Relaxed crystal structures

Cu2ZnSiTeSe3 (P1), relaxed in r2SCAN:
{"group": "P1", "cell": {"a": 5.666, "b": 5.674, "c": 6.84, "alpha": 65.86, "beta": 65.79, "gamma": 89.7}, "sites": [["Cu", "1a", 0, 0, 0], ["Cu", "1a", 0.7315, 0.2615, 0.5241], ["Zn", "1a", 0.2616, 0.7371, 0.5196], ["Si", "1a", 0.518, 0.5182, 0.0037], ["Te", "1a", 0.1277, 0.1413, 0.2594], ["Se", "1a", 0.6349, 0.6269, 0.2476], ["Se", "1a", 0.3908, 0.8702, 0.7673], ["Se", "1a", 0.8632, 0.3847, 0.7669]]}

AgZnGaSe3 (I-42d), relaxed in r2SCAN:
{"group": "I-42d", "cell": {"a": 5.876, "c": 33.529}, "sites": [["Zn", "4a", 0, 0, 0], ["Zn", "4b", 0, 0, 0.5], ["Ag", "8c", 0, 0, 0.1694], ["Ga", "8c", 0, 0, 0.3337], ["Se", "8d", 0.2713, 0.25, 0.125], ["Se", "16e", 0.2661, 0.7703, 0.0398]]}
